Relaxed structures from a DFT study of V on Mo's site at the 1/2⟨111⟩ 71° mixed dislocation in Mo (Im-3m)

They can include metastable forms and reference structures, such as a clean host or a free molecule. Learned potentials proposed many of the starting structures, and made any amorphous part.

The defect in the dipole's cell (Mo608V), relaxed in PBEsol with the first 411 atoms held:
609
Lattice="37.2058 0 -0.4518 1.2365 31.0146 0.4354 0 0 8.1315" pbc="T T T"
Mo 25.064 1.937 -0.149
Mo 32.927 1.933 -0.083
Mo 28.993 4.07 -0.117
Mo 36.82 4.25 -0.085
Mo 21.181 4.267 -0.144
Mo 25.13 6.333 -0.12
Mo 32.86 6.316 -0.112
Mo 17.371 6.608 -0.111
Mo 28.992 8.49 -0.117
Mo 36.648 8.634 -0.127
Mo 21.357 8.67 -0.1
Mo 13.905 9.036 0.001
Mo 17.725 11.089 -0.047
Mo 14.124 13.567 0.037
Mo 17.855 15.637 0.018
Mo 10.41 11.468 0.111
Mo 10.399 15.875 0.106
Mo 6.924 9.01 0.228
Mo 6.688 13.537 0.182
Mo 22.271 30.952 0.219
Mo 3.434 6.584 0.337
Mo 3.089 11.046 0.273
Mo 30.23 30.675 0.32
Mo 3.693 2.279 0.429
Mo 7.634 4.643 0.438
Mo 38.205 30.953 0.424
Mo 7.77 0.3 0.521
Mo 15.705 0.194 0.643
Mo 11.747 2.535 0.604
Mo 19.779 2.158 0.719
Mo 15.888 4.507 0.737
Mo 11.963 6.821 0.708
Mo 27.685 1.873 0.775
Mo 35.569 2.031 0.842
Mo 31.592 4.093 0.797
Mo 23.794 4.17 0.767
Mo 27.705 6.286 0.785
Mo 35.445 6.386 0.794
Mo 19.969 6.503 0.786
Mo 31.546 8.502 0.784
Mo 23.896 8.584 0.795
Mo 16.336 8.886 0.841
Mo 20.198 10.967 0.831
Mo 16.582 13.432 0.902
Mo 5.072 28.987 0.946
Mo 9.275 9.206 1.041
Mo 12.848 11.391 0.952
Mo 9.16 13.642 1.036
Mo 12.898 15.846 0.98
Mo 16.654 17.957 0.961
Mo 9.136 18.08 1.014
Mo 5.331 20.204 1.024
Mo 12.914 20.298 0.997
Mo 16.745 22.435 0.993
Mo 9.094 22.517 1.004
Mo 5.196 24.632 0.994
Mo 12.935 24.733 1.003
Mo 16.847 26.849 1.021
Mo 9.049 26.926 0.991
Mo 12.955 29.146 1.013
Mo 5.542 11.198 1.137
Mo 5.418 15.718 1.07
Mo 20.862 28.861 1.069
Mo 24.936 30.825 1.146
Mo 6.079 6.699 1.244
Mo 1.978 8.735 1.219
Mo 2.253 4.361 1.279
Mo 32.871 30.719 1.268
Mo 2.436 0.066 1.365
Mo 6.379 2.417 1.367
Mo 36.948 28.74 1.36
Mo 10.411 0.344 1.469
Mo 10.405 4.759 1.465
Mo 18.37 0.067 1.57
Mo 22.428 2.039 1.639
Mo 14.434 2.425 1.569
Mo 30.302 1.872 1.702
Mo 26.396 4.1 1.68
Mo 34.199 4.157 1.712
Mo 18.549 4.379 1.656
Mo 30.28 6.28 1.691
Mo 22.553 6.41 1.687
Mo 14.726 6.717 1.691
Mo 26.442 8.519 1.693
Mo 34.1 8.553 1.686
Mo 18.83 8.77 1.719
Mo 22.694 10.862 1.719
Mo 15.277 11.234 1.798
Mo 19.039 13.299 1.776
Mo 19.135 17.845 1.843
Mo 11.562 9.219 1.891
Mo 11.65 13.653 1.893
Mo 7.902 15.827 1.942
Mo 15.384 15.757 1.855
Mo 11.649 18.09 1.903
Mo 15.437 20.244 1.889
Mo 7.852 20.278 1.916
Mo 19.283 22.349 1.888
Mo 3.993 22.384 1.915
Mo 11.648 22.529 1.905
Mo 7.78 24.703 1.9
Mo 15.511 24.686 1.909
Mo 3.821 26.769 1.873
Mo 19.46 26.752 1.932
Mo 11.648 26.949 1.905
Mo 7.714 29.086 1.871
Mo 15.577 29.082 1.937
Mo 7.973 11.368 1.982
Mo 4.231 13.387 2.03
Mo 4.138 17.908 1.959
Mo 23.527 28.731 1.992
Mo 0.83 6.478 2.149
Mo 4.482 8.855 2.097
Mo 0.609 10.919 2.105
Mo 27.591 30.718 2.084
Mo 1.02 2.149 2.216
Mo 4.919 4.491 2.198
Mo 8.834 6.815 2.218
Mo 35.532 30.827 2.206
Mo 5.109 0.192 2.293
Mo 9.07 2.532 2.331
Mo 13.05 0.301 2.416
Mo 17.114 2.289 2.507
Mo 13.177 4.653 2.495
Mo 25.064 1.937 2.562
Mo 32.927 1.933 2.628
Mo 28.993 4.07 2.593
Mo 36.82 4.25 2.625
Mo 21.181 4.267 2.567
Mo 25.13 6.333 2.59
Mo 32.86 6.316 2.599
Mo 17.371 6.608 2.6
Mo 28.992 8.49 2.594
Mo 36.648 8.634 2.584
Mo 21.357 8.67 2.61
Mo 13.905 9.036 2.712
Mo 17.725 11.089 2.663
Mo 14.124 13.567 2.748
Mo 17.855 15.637 2.729
Mo 2.414 28.87 2.735
Mo 10.41 11.467 2.822
Mo 10.399 15.875 2.816
Mo 6.629 18.014 2.839
Mo 14.158 18.044 2.789
Mo 17.947 20.157 2.78
Mo 10.383 20.311 2.812
Mo 6.541 22.465 2.813
Mo 14.199 22.5 2.805
Mo 18.088 24.609 2.811
Mo 10.36 24.739 2.807
Mo 6.441 26.862 2.786
Mo 14.244 26.919 2.819
Mo 10.339 29.147 2.796
Mo 6.924 9.01 2.939
Mo 6.688 13.537 2.893
Mo 18.212 28.98 2.86
Mo 22.271 30.952 2.93
Mo 3.434 6.584 3.047
Mo 3.089 11.046 2.983
Mo 30.23 30.675 3.031
Mo 3.693 2.279 3.139
Mo 7.634 4.643 3.148
Mo 38.205 30.953 3.135
Mo 7.77 0.3 3.232
Mo 11.747 2.535 3.315
Mo 15.705 0.194 3.353
Mo 19.779 2.158 3.43
Mo 15.888 4.507 3.448
Mo 11.963 6.821 3.419
Mo 27.685 1.873 3.485
Mo 31.592 4.093 3.508
Mo 23.794 4.17 3.477
Mo 27.705 6.286 3.495
Mo 35.445 6.386 3.505
Mo 19.969 6.503 3.497
Mo 31.546 8.502 3.495
Mo 23.896 8.584 3.505
Mo 20.198 10.967 3.542
Mo 35.569 2.031 3.553
Mo 16.336 8.886 3.552
Mo 16.582 13.432 3.612
Mo 12.848 11.391 3.662
Mo 9.16 13.642 3.746
Mo 12.898 15.846 3.691
Mo 16.654 17.957 3.672
Mo 9.136 18.08 3.725
Mo 5.331 20.204 3.735
Mo 12.914 20.298 3.707
Mo 16.745 22.435 3.704
Mo 9.094 22.517 3.714
Mo 5.196 24.632 3.704
Mo 12.935 24.733 3.714
Mo 16.847 26.849 3.732
Mo 9.049 26.926 3.701
Mo 5.072 28.987 3.657
Mo 12.955 29.146 3.724
Mo 9.274 9.205 3.752
Mo 5.542 11.198 3.848
Mo 5.418 15.718 3.78
Mo 20.862 28.861 3.78
Mo 1.978 8.735 3.929
Mo 24.936 30.825 3.857
Mo 2.253 4.361 3.99
Mo 6.079 6.699 3.954
Mo 32.871 30.719 3.978
Mo 2.436 0.066 4.075
Mo 6.379 2.417 4.078
Mo 36.948 28.74 4.071
Mo 10.411 0.344 4.179
Mo 10.405 4.759 4.176
Mo 18.37 0.067 4.28
Mo 22.428 2.039 4.349
Mo 14.434 2.425 4.279
Mo 30.302 1.872 4.413
Mo 26.396 4.1 4.39
Mo 34.199 4.157 4.423
Mo 18.549 4.379 4.367
Mo 30.28 6.28 4.402
Mo 22.553 6.41 4.398
Mo 14.726 6.717 4.402
Mo 26.442 8.519 4.404
Mo 34.1 8.553 4.396
Mo 18.83 8.77 4.429
Mo 22.694 10.862 4.429
Mo 15.277 11.234 4.509
Mo 19.039 13.299 4.487
Mo 11.562 9.219 4.602
Mo 11.65 13.653 4.603
Mo 15.384 15.757 4.565
Mo 19.135 17.845 4.553
Mo 11.649 18.09 4.613
Mo 15.437 20.244 4.6
Mo 7.852 20.278 4.627
Mo 19.283 22.349 4.599
Mo 3.993 22.384 4.626
Mo 11.648 22.529 4.616
Mo 7.78 24.703 4.61
Mo 15.511 24.686 4.619
Mo 3.821 26.769 4.584
Mo 19.46 26.752 4.642
Mo 11.648 26.949 4.616
Mo 7.714 29.086 4.581
Mo 15.577 29.082 4.647
Mo 7.973 11.368 4.693
Mo 4.231 13.387 4.741
Mo 7.902 15.827 4.653
Mo 4.138 17.908 4.669
Mo 23.527 28.731 4.703
Mo 4.482 8.855 4.808
Mo 0.609 10.919 4.816
Mo 27.591 30.718 4.794
Mo 1.02 2.149 4.926
Mo 4.919 4.491 4.909
Mo 0.83 6.478 4.86
Mo 8.834 6.815 4.928
Mo 35.532 30.827 4.917
Mo 5.109 0.192 5.004
Mo 9.07 2.532 5.041
Mo 13.05 0.301 5.126
Mo 17.114 2.289 5.218
Mo 13.177 4.653 5.205
Mo 25.064 1.937 5.272
Mo 32.927 1.933 5.338
Mo 28.993 4.07 5.304
Mo 36.82 4.25 5.336
Mo 21.181 4.267 5.277
Mo 25.13 6.333 5.301
Mo 32.86 6.316 5.309
Mo 17.371 6.608 5.31
Mo 28.992 8.49 5.304
Mo 36.648 8.634 5.294
Mo 21.357 8.67 5.321
Mo 13.905 9.036 5.422
Mo 17.725 11.089 5.374
Mo 17.855 15.637 5.439
Mo 2.414 28.87 5.445
Mo 10.41 11.467 5.532
Mo 14.124 13.567 5.459
Mo 10.399 15.875 5.527
Mo 14.158 18.044 5.5
Mo 17.947 20.157 5.49
Mo 10.383 20.311 5.522
Mo 6.541 22.465 5.524
Mo 14.199 22.5 5.516
Mo 18.088 24.609 5.522
Mo 10.36 24.739 5.518
Mo 6.441 26.862 5.497
Mo 14.244 26.919 5.529
Mo 10.339 29.147 5.507
Mo 6.924 9.01 5.649
Mo 6.688 13.537 5.603
Mo 6.629 18.014 5.55
Mo 18.212 28.98 5.57
Mo 22.271 30.952 5.64
Mo 3.089 11.046 5.694
Mo 30.23 30.675 5.741
Mo 3.693 2.279 5.85
Mo 3.434 6.584 5.758
Mo 38.205 30.953 5.845
Mo 7.77 0.3 5.942
Mo 7.634 4.642 5.859
Mo 11.747 2.535 6.025
Mo 15.705 0.194 6.064
Mo 19.779 2.158 6.14
Mo 11.963 6.821 6.129
Mo 27.685 1.873 6.196
Mo 31.592 4.093 6.218
Mo 23.794 4.17 6.188
Mo 15.888 4.507 6.158
Mo 27.705 6.286 6.206
Mo 35.445 6.386 6.215
Mo 19.969 6.503 6.207
Mo 31.546 8.502 6.205
Mo 23.896 8.584 6.216
Mo 35.569 2.031 6.263
Mo 16.336 8.886 6.262
Mo 20.198 10.967 6.252
Mo 16.582 13.432 6.323
Mo 12.848 11.39 6.373
Mo 12.898 15.846 6.401
Mo 16.654 17.957 6.382
Mo 9.136 18.08 6.435
Mo 5.331 20.204 6.445
Mo 12.914 20.298 6.418
Mo 16.745 22.435 6.415
Mo 9.094 22.517 6.425
Mo 5.196 24.632 6.415
Mo 12.935 24.733 6.424
Mo 16.847 26.849 6.442
Mo 9.049 26.926 6.412
Mo 5.072 28.987 6.367
Mo 12.955 29.146 6.434
Mo 9.274 9.206 6.463
Mo 9.16 13.642 6.457
Mo 5.418 15.718 6.491
Mo 20.862 28.861 6.49
Mo 1.978 8.735 6.64
Mo 5.542 11.198 6.558
Mo 24.936 30.826 6.567
Mo 2.253 4.361 6.7
Mo 6.079 6.699 6.665
Mo 32.871 30.719 6.689
Mo 2.436 0.066 6.786
Mo 6.379 2.417 6.789
Mo 36.948 28.74 6.781
Mo 10.411 0.344 6.89
Mo 10.405 4.758 6.887
Mo 18.37 0.067 6.991
Mo 14.434 2.425 6.99
Mo 30.302 1.872 7.124
Mo 22.428 2.039 7.06
Mo 26.396 4.1 7.101
Mo 34.199 4.157 7.134
Mo 18.549 4.379 7.078
Mo 30.28 6.28 7.113
Mo 22.553 6.41 7.109
Mo 14.726 6.717 7.113
Mo 26.442 8.519 7.115
Mo 34.1 8.553 7.107
Mo 18.83 8.77 7.14
Mo 22.694 10.862 7.14
Mo 15.277 11.234 7.22
Mo 19.039 13.299 7.198
Mo 11.562 9.219 7.313
Mo 11.65 13.653 7.314
Mo 15.384 15.757 7.276
Mo 19.135 17.845 7.264
Mo 11.649 18.09 7.324
Mo 15.437 20.244 7.311
Mo 7.852 20.278 7.338
Mo 19.283 22.349 7.31
Mo 3.993 22.384 7.337
Mo 11.648 22.529 7.327
Mo 7.78 24.703 7.321
Mo 15.511 24.686 7.33
Mo 3.821 26.769 7.295
Mo 11.648 26.949 7.327
Mo 7.714 29.086 7.292
Mo 7.973 11.368 7.404
Mo 7.902 15.827 7.364
Mo 4.138 17.908 7.38
Mo 19.46 26.752 7.353
Mo 23.527 28.731 7.413
Mo 15.577 29.082 7.358
Mo 4.482 8.855 7.519
Mo 0.609 10.919 7.527
Mo 4.231 13.387 7.452
Mo 27.591 30.718 7.504
Mo 1.02 2.149 7.637
Mo 4.919 4.491 7.62
Mo 0.83 6.478 7.571
Mo 8.834 6.815 7.639
Mo 35.532 30.827 7.627
Mo 5.109 0.192 7.715
Mo 13.05 0.301 7.837
Mo 9.07 2.532 7.752
Mo 17.114 2.289 7.929
Mo 13.177 4.653 7.916
Mo 14.158 18.044 8.211
Mo 17.947 20.157 8.201
Mo 10.383 20.311 8.233
Mo 6.541 22.465 8.235
Mo 14.199 22.5 8.227
Mo 18.088 24.609 8.233
Mo 10.36 24.739 8.229
Mo 6.441 26.862 8.208
Mo 14.244 26.919 8.24
Mo 2.414 28.87 8.156
Mo 10.339 29.147 8.218
Mo 6.629 18.014 8.261
Mo 18.212 28.98 8.281
Mo 36.502 13.112 -0.17
Mo 32.736 15.197 -0.154
Mo 32.788 10.742 -0.128
Mo 25.204 10.776 -0.1
Mo 28.992 12.932 -0.114
Mo 21.507 13.175 -0.054
Mo 25.26 15.265 -0.066
Mo 21.604 17.721 0.012
Mo 25.372 19.786 -0.008
Mo 21.813 22.248 0.071
Mo 25.916 24.3 0.097
Mo 22.093 26.639 0.132
Mo 2.949 15.582 0.2
Mo 26.208 28.593 0.22
Mo 30.235 26.255 0.322
Mo 34.261 28.6 0.421
Mo 34.56 24.318 0.545
Mo 35.086 19.82 0.648
Mo 35.22 15.303 0.718
Mo 31.474 17.387 0.747
Mo 31.36 21.8 0.741
Mo 27.727 10.722 0.792
Mo 35.309 10.816 0.764
Mo 31.504 12.941 0.774
Mo 23.988 13.063 0.827
Mo 27.747 15.18 0.807
Mo 27.807 19.626 0.832
Mo 20.322 15.51 0.894
Mo 24.063 17.588 0.887
Mo 24.308 22.132 0.948
Mo 20.445 20.052 0.958
Mo 1.455 22.283 1.022
Mo 20.673 24.515 1.002
Mo 1.182 26.656 0.961
Mo 1.662 17.777 1.082
Mo 28.676 24.186 1.073
Mo 24.754 26.511 1.051
Mo 1.77 13.243 1.158
Mo 28.894 28.481 1.184
Mo 33.006 26.373 1.352
Mo 37.547 19.973 1.515
Mo 37.205 24.433 1.452
Mo 37.689 15.439 1.589
Mo 33.948 17.483 1.606
Mo 33.709 22.007 1.557
Mo 30.258 10.709 1.687
Mo 26.483 12.976 1.71
Mo 34.01 13.006 1.659
Mo 30.242 15.148 1.683
Mo 30.232 19.55 1.667
Mo 22.787 15.383 1.77
Mo 26.522 17.454 1.751
Mo 22.92 19.93 1.836
Mo 26.74 21.981 1.789
Mo 23.271 24.41 1.9
Mo 27.465 26.362 2.003
Mo 31.571 28.485 2.168
Mo 31.807 24.199 2.282
Mo 35.721 26.527 2.301
Mo 36.154 22.162 2.4
Mo 36.502 13.111 2.54
Mo 36.406 17.633 2.468
Mo 32.664 19.65 2.515
Mo 32.788 10.741 2.582
Mo 25.205 10.776 2.61
Mo 28.992 12.932 2.596
Mo 32.737 15.195 2.557
Mo 25.26 15.265 2.644
Mo 28.993 17.368 2.607
Mo 29.081 21.797 2.607
Mo 21.507 13.175 2.656
Mo 21.604 17.721 2.723
Mo 25.37 19.786 2.703
Mo 2.824 20.1 2.846
Mo 21.812 22.248 2.781
Mo 25.916 24.299 2.808
Mo 2.604 24.54 2.802
Mo 22.093 26.639 2.843
Mo 2.949 15.581 2.911
Mo 26.208 28.593 2.93
Mo 30.235 26.255 3.033
Mo 34.261 28.601 3.132
Mo 34.56 24.317 3.256
Mo 35.219 15.303 3.43
Mo 35.093 19.82 3.361
Mo 27.727 10.721 3.503
Mo 35.309 10.815 3.475
Mo 31.504 12.942 3.486
Mo 23.987 13.063 3.538
Mo 27.744 15.176 3.519
Mo 31.479 17.378 3.464
Mo 27.797 19.628 3.55
Mo 31.365 21.811 3.459
Mo 20.322 15.51 3.605
Mo 24.064 17.588 3.599
Mo 20.445 20.052 3.669
Mo 24.31 22.131 3.66
Mo 1.455 22.283 3.732
Mo 20.673 24.514 3.713
Mo 1.182 26.656 3.671
Mo 1.663 17.777 3.793
Mo 28.678 24.192 3.789
Mo 24.754 26.511 3.762
Mo 1.77 13.243 3.869
Mo 28.894 28.482 3.895
Mo 33.006 26.373 4.063
Mo 37.548 19.973 4.226
Mo 37.205 24.433 4.162
Mo 37.689 15.439 4.299
Mo 33.949 17.484 4.318
Mo 33.714 22.007 4.27
Mo 30.257 10.709 4.397
Mo 26.484 12.977 4.421
Mo 34.011 13.006 4.37
Mo 30.24 15.148 4.394
Mo 30.231 19.55 4.399
Mo 22.788 15.383 4.481
Mo 26.522 17.454 4.463
Mo 22.92 19.93 4.548
Mo 26.744 21.982 4.502
Mo 23.271 24.41 4.61
Mo 27.466 26.362 4.714
Mo 31.571 28.485 4.879
Mo 31.807 24.193 4.998
Mo 35.721 26.527 5.012
Mo 36.156 22.163 5.112
Mo 36.407 17.633 5.18
Mo 32.655 19.648 5.233
Mo 32.788 10.742 5.293
Mo 25.205 10.776 5.321
Mo 28.992 12.931 5.307
Mo 36.501 13.112 5.251
Mo 32.734 15.2 5.269
Mo 28.998 17.376 5.324
Mo 29.087 21.786 5.326
Mo 21.507 13.175 5.367
Mo 25.259 15.265 5.355
Mo 21.605 17.721 5.434
Mo 25.377 19.785 5.416
Mo 21.813 22.248 5.492
Mo 25.916 24.299 5.518
Mo 2.604 24.54 5.513
Mo 2.949 15.581 5.621
Mo 2.824 20.1 5.557
Mo 22.093 26.639 5.553
Mo 26.208 28.592 5.641
Mo 30.236 26.255 5.744
Mo 34.261 28.601 5.842
Mo 34.56 24.318 5.966
Mo 35.219 15.303 6.14
Mo 35.091 19.82 6.072
Mo 27.727 10.722 6.213
Mo 35.309 10.815 6.185
Mo 31.504 12.942 6.195
Mo 23.988 13.063 6.248
Mo 27.745 15.177 6.229
Mo 31.471 17.392 6.18
Mo 31.36 21.789 6.177
Mo 20.322 15.51 6.315
Mo 24.064 17.589 6.309
Mo 27.819 19.622 6.267
Mo 20.444 20.052 6.379
Mo 24.31 22.131 6.37
Mo 1.455 22.283 6.443
Mo 20.673 24.514 6.423
Mo 1.181 26.656 6.382
Mo 1.663 17.777 6.503
Mo 28.679 24.19 6.498
Mo 24.754 26.511 6.472
Mo 1.77 13.243 6.579
Mo 28.894 28.482 6.605
Mo 33.005 26.372 6.773
Mo 37.547 19.973 6.937
Mo 37.206 24.433 6.873
Mo 37.689 15.439 7.009
Mo 33.946 17.485 7.027
Mo 33.71 22.006 6.979
Mo 30.257 10.709 7.108
Mo 26.484 12.978 7.131
Mo 34.01 13.007 7.08
Mo 30.241 15.149 7.104
V 30.232 19.547 7.099
Mo 22.788 15.383 7.191
Mo 26.524 17.455 7.173
Mo 26.744 21.98 7.212
Mo 22.921 19.93 7.257
Mo 23.271 24.41 7.321
Mo 27.466 26.362 7.424
Mo 31.571 28.485 7.589
Mo 31.806 24.197 7.705
Mo 35.721 26.527 7.722
Mo 36.154 22.161 7.822
Mo 36.406 17.634 7.89
Mo 32.642 19.644 7.93
Mo 29.001 17.381 8.022
Mo 29.086 21.774 8.02
Mo 2.604 24.54 8.223
Mo 2.825 20.1 8.267
